Relaxed structures from a DFT study of TiCl4 adsorbed on bare 4H-SiC(11-20)

They can include metastable forms and reference structures, such as a clean host or a free molecule. Learned potentials proposed many of the starting structures, and made any amorphous part.

A slab (C56Cl4Si56Ti), relaxed in r2SCAN+rVV10 with the first 48 atoms held:
117
Lattice="10.6518 0 0 0 10.0683 0 0 0 30" pbc="T T F"
C 5.322 3.176 5
C 10.648 3.176 5
C 0.009 8.21 5
C 5.334 8.21 5
C 3.58 0.685 5.093
C 8.906 0.686 5.093
C 1.751 5.72 5.093
C 7.077 5.72 5.093
Si 0.177 4.915 5.233
Si 5.503 4.915 5.233
Si 5.154 9.95 5.233
Si 10.48 9.95 5.233
Si 3.742 2.418 5.278
Si 9.068 2.418 5.278
Si 1.589 7.452 5.278
Si 6.915 7.453 5.278
Si 2.654 0.008 6.533
Si 7.98 0.009 6.532
C 0.896 0.635 6.545
C 6.222 0.635 6.545
Si 0.884 2.519 6.497
Si 6.21 2.519 6.497
Si 2.677 5.043 6.533
Si 8.003 5.043 6.533
C 4.435 5.669 6.545
C 9.761 5.669 6.545
Si 4.447 7.553 6.497
Si 9.773 7.553 6.497
C 2.646 3.164 6.559
C 7.971 3.164 6.558
C 2.685 8.198 6.559
C 8.011 8.198 6.559
C 3.536 0.614 8.109
C 8.862 0.615 8.109
Si 3.553 2.506 8.117
Si 8.879 2.507 8.117
C 0.009 3.133 8.095
C 5.335 3.133 8.095
Si 0.018 5.021 8.114
Si 5.344 5.021 8.114
C 1.795 5.648 8.109
C 7.121 5.649 8.109
Si 1.778 7.54 8.117
Si 7.104 7.542 8.118
C 5.322 8.167 8.096
C 10.648 8.167 8.095
Si 5.313 10.055 8.114
Si 10.639 10.055 8.114
C 0.888 0.617 9.643
Si 0.884 2.512 9.644
Si 6.206 2.511 9.646
C 2.66 3.143 9.644
C 7.984 3.143 9.642
Si 2.67 5.03 9.644
Si 7.992 5.028 9.641
C 9.769 5.651 9.643
Si 4.447 7.543 9.647
Si 9.775 7.545 9.643
C 2.673 8.177 9.649
C 7.998 8.179 9.644
Si 2.666 10.065 9.644
Si 7.987 10.067 9.643
C 6.209 0.614 9.651
C 4.447 5.65 9.65
C 3.54 0.614 11.173
C 8.864 0.616 11.175
Si 3.551 2.507 11.176
Si 8.879 2.508 11.169
C 0.008 3.133 11.192
C 5.332 3.131 11.192
Si 0.017 5.02 11.173
Si 5.337 5.019 11.195
C 1.793 5.648 11.177
C 7.114 5.648 11.171
Si 1.777 7.538 11.175
Si 7.108 7.535 11.166
C 5.331 8.173 11.209
C 10.65 8.169 11.192
Si 5.316 10.066 11.197
Si 10.642 10.059 11.174
Si 2.666 0.017 12.749
C 0.902 0.634 12.739
C 2.641 3.166 12.73
C 7.967 3.16 12.723
Si 7.993 5.035 12.738
C 9.748 5.669 12.736
Si 4.429 7.524 12.747
C 2.689 8.2 12.744
C 8.017 8.21 12.712
Si 7.988 0.023 12.752
C 6.226 0.623 12.758
Si 0.884 2.519 12.792
Si 6.2 2.524 12.795
Si 2.674 5.042 12.755
C 4.438 5.659 12.759
Si 9.781 7.552 12.786
Si 3.729 2.418 14.027
Si 9.065 2.423 14.006
Si 0.163 4.916 14.046
Si 7.006 7.431 14.01
Si 1.579 7.459 14.027
Si 10.486 9.955 14.052
Si 5.234 0.031 14.223
C 3.577 0.683 14.167
C 8.915 0.691 14.188
Si 5.421 4.944 14.217
C 1.727 5.727 14.176
C 7.054 5.711 14.153
C 5.319 3.166 14.274
C 10.643 3.179 14.285
C 5.354 8.211 14.299
C 10.648 8.215 14.286
Cl 4.471 5.667 16.08
Cl 5.974 0.331 16.23
Ti 5.064 8.019 16.265
Cl 3.001 8.508 16.88
Cl 6.749 7.533 17.615

A slab (C56Cl4Si56Ti), relaxed in r2SCAN+rVV10 with the first 48 atoms held:
117
Lattice="10.6518 0 0 0 10.0683 0 0 0 30" pbc="T T F"
C 5.322 3.176 5
C 10.648 3.176 5
C 0.009 8.21 5
C 5.334 8.21 5
C 3.58 0.685 5.093
C 8.906 0.686 5.093
C 1.751 5.72 5.093
C 7.077 5.72 5.093
Si 0.177 4.915 5.233
Si 5.503 4.915 5.233
Si 5.154 9.95 5.233
Si 10.48 9.95 5.233
Si 3.742 2.418 5.278
Si 9.068 2.418 5.278
Si 1.589 7.452 5.278
Si 6.915 7.453 5.278
Si 2.654 0.008 6.533
Si 7.98 0.009 6.532
C 0.896 0.635 6.545
C 6.222 0.635 6.545
Si 0.884 2.519 6.497
Si 6.21 2.519 6.497
Si 2.677 5.043 6.533
Si 8.003 5.043 6.533
C 4.435 5.669 6.545
C 9.761 5.669 6.545
Si 4.447 7.553 6.497
Si 9.773 7.553 6.497
C 2.646 3.164 6.559
C 7.971 3.164 6.558
C 2.685 8.198 6.559
C 8.011 8.198 6.559
C 3.536 0.614 8.109
C 8.862 0.615 8.109
Si 3.553 2.506 8.117
Si 8.879 2.507 8.117
C 0.009 3.133 8.095
C 5.335 3.133 8.095
Si 0.018 5.021 8.114
Si 5.344 5.021 8.114
C 1.795 5.648 8.109
C 7.121 5.649 8.109
Si 1.778 7.54 8.117
Si 7.104 7.542 8.118
C 5.322 8.167 8.096
C 10.648 8.167 8.095
Si 5.313 10.055 8.114
Si 10.639 10.055 8.114
C 0.887 0.617 9.643
Si 0.884 2.512 9.644
Si 6.207 2.511 9.645
C 2.659 3.144 9.644
C 7.984 3.143 9.642
Si 2.669 5.03 9.645
Si 7.993 5.028 9.642
C 4.447 5.65 9.649
C 9.769 5.651 9.643
Si 4.445 7.543 9.645
Si 9.776 7.545 9.643
C 7.998 8.178 9.644
Si 2.665 10.063 9.643
Si 7.987 10.066 9.643
C 6.21 0.614 9.651
C 2.671 8.176 9.651
C 3.539 0.614 11.171
C 8.865 0.616 11.174
Si 3.55 2.507 11.175
Si 8.88 2.508 11.169
C 0.008 3.133 11.191
C 5.332 3.13 11.191
Si 0.017 5.021 11.174
Si 5.336 5.018 11.192
C 1.792 5.649 11.179
C 7.114 5.647 11.173
Si 1.777 7.539 11.185
Si 7.109 7.535 11.166
C 5.332 8.173 11.206
C 10.65 8.169 11.192
Si 5.314 10.065 11.195
Si 10.642 10.058 11.174
Si 2.662 0.013 12.744
C 0.899 0.632 12.74
C 2.639 3.167 12.728
C 7.968 3.16 12.724
Si 7.995 5.036 12.739
C 9.75 5.669 12.737
Si 4.424 7.523 12.737
C 8.02 8.209 12.712
Si 7.99 0.021 12.751
C 6.229 0.622 12.755
Si 0.883 2.518 12.792
Si 6.202 2.524 12.792
Si 2.669 5.045 12.759
C 4.437 5.658 12.752
Si 9.787 7.552 12.787
C 2.685 8.196 12.753
Si 3.727 2.422 14.021
Si 9.066 2.421 14.006
Si 0.168 4.919 14.047
Si 7.009 7.433 14.012
Si 1.61 7.476 14.094
Si 10.482 9.948 14.053
Si 5.233 0.035 14.214
C 3.58 0.688 14.153
C 8.912 0.688 14.191
Si 5.419 4.942 14.204
C 1.73 5.725 14.183
C 7.052 5.712 14.156
C 5.32 3.165 14.27
C 10.643 3.179 14.283
C 5.356 8.209 14.29
C 10.65 8.21 14.284
Cl 4.442 5.65 16.054
Ti 4.907 8.018 16.213
Cl 5.896 0.303 16.254
Cl 2.672 8.361 16.366
Cl 6.37 7.586 17.825

A slab (C56Cl4Si56Ti), relaxed in r2SCAN+rVV10 with the first 48 atoms held:
117
Lattice="10.6518 0 0 0 10.0683 0 0 0 30" pbc="T T F"
C 5.322 3.176 5
C 10.648 3.176 5
C 0.009 8.21 5
C 5.334 8.21 5
C 3.58 0.685 5.093
C 8.906 0.686 5.093
C 1.751 5.72 5.093
C 7.077 5.72 5.093
Si 0.177 4.915 5.233
Si 5.503 4.915 5.233
Si 5.154 9.95 5.233
Si 10.48 9.95 5.233
Si 3.742 2.418 5.278
Si 9.068 2.418 5.278
Si 1.589 7.452 5.278
Si 6.915 7.453 5.278
Si 2.654 0.008 6.533
Si 7.98 0.009 6.532
C 0.896 0.635 6.545
C 6.222 0.635 6.545
Si 0.884 2.519 6.497
Si 6.21 2.519 6.497
Si 2.677 5.043 6.533
Si 8.003 5.043 6.533
C 4.435 5.669 6.545
C 9.761 5.669 6.545
Si 4.447 7.553 6.497
Si 9.773 7.553 6.497
C 2.646 3.164 6.559
C 7.971 3.164 6.558
C 2.685 8.198 6.559
C 8.011 8.198 6.559
C 3.536 0.614 8.109
C 8.862 0.615 8.109
Si 3.553 2.506 8.117
Si 8.879 2.507 8.117
C 0.009 3.133 8.095
C 5.335 3.133 8.095
Si 0.018 5.021 8.114
Si 5.344 5.021 8.114
C 1.795 5.648 8.109
C 7.121 5.649 8.109
Si 1.778 7.54 8.117
Si 7.104 7.542 8.118
C 5.322 8.167 8.096
C 10.648 8.167 8.095
Si 5.313 10.055 8.114
Si 10.639 10.055 8.114
Si 0.883 2.51 9.638
Si 6.209 2.51 9.643
C 2.659 3.143 9.64
Si 2.67 5.03 9.642
Si 7.994 5.031 9.646
C 4.446 5.651 9.642
C 9.77 5.653 9.641
Si 4.45 7.547 9.645
Si 9.773 7.548 9.64
C 2.673 8.177 9.642
Si 2.661 10.062 9.645
Si 7.982 10.062 9.642
C 0.882 0.615 9.653
C 6.207 0.616 9.651
C 7.986 3.142 9.651
C 7.995 8.176 9.652
C 3.527 0.614 11.181
C 8.867 0.619 11.188
Si 3.555 2.506 11.166
Si 8.879 2.515 11.184
C 0.006 3.133 11.178
C 5.336 3.131 11.187
Si 0.018 5.022 11.167
Si 5.343 5.02 11.174
C 1.794 5.648 11.175
C 7.122 5.643 11.184
Si 1.781 7.541 11.169
Si 7.101 7.536 11.189
C 5.326 8.169 11.189
C 10.649 8.168 11.182
Si 10.642 10.049 11.191
Si 5.306 10.055 11.194
C 2.647 3.162 12.71
Si 2.685 5.039 12.746
C 4.436 5.673 12.731
C 9.76 5.666 12.735
C 2.692 8.197 12.722
Si 7.935 10.042 12.682
Si 2.659 0.009 12.766
C 0.876 0.645 12.767
C 6.202 0.624 12.764
Si 0.892 2.529 12.759
Si 6.194 2.511 12.788
C 7.968 3.151 12.75
Si 7.995 5.051 12.773
Si 4.46 7.556 12.786
Si 9.78 7.551 12.772
C 8.006 8.183 12.755
Si 3.719 2.412 14.01
Si 0.192 4.914 14.035
Si 5.507 4.931 14.045
Si 1.605 7.439 14
Si 9.016 2.557 14.14
Si 6.955 7.469 14.142
C 3.571 0.68 14.193
C 8.87 0.651 14.183
C 0.017 3.17 14.236
C 1.766 5.706 14.194
C 7.089 5.701 14.222
C 0.027 8.19 14.238
Si 10.611 9.947 14.188
Si 5.188 9.963 14.203
C 5.295 3.192 14.258
C 5.334 8.19 14.264
Ti 8.431 0.454 16.009
Cl 6.072 0.618 16.168
Cl 8.281 2.871 16.224
Cl 8.093 8.22 16.195
Cl 0.198 0.45 16.394
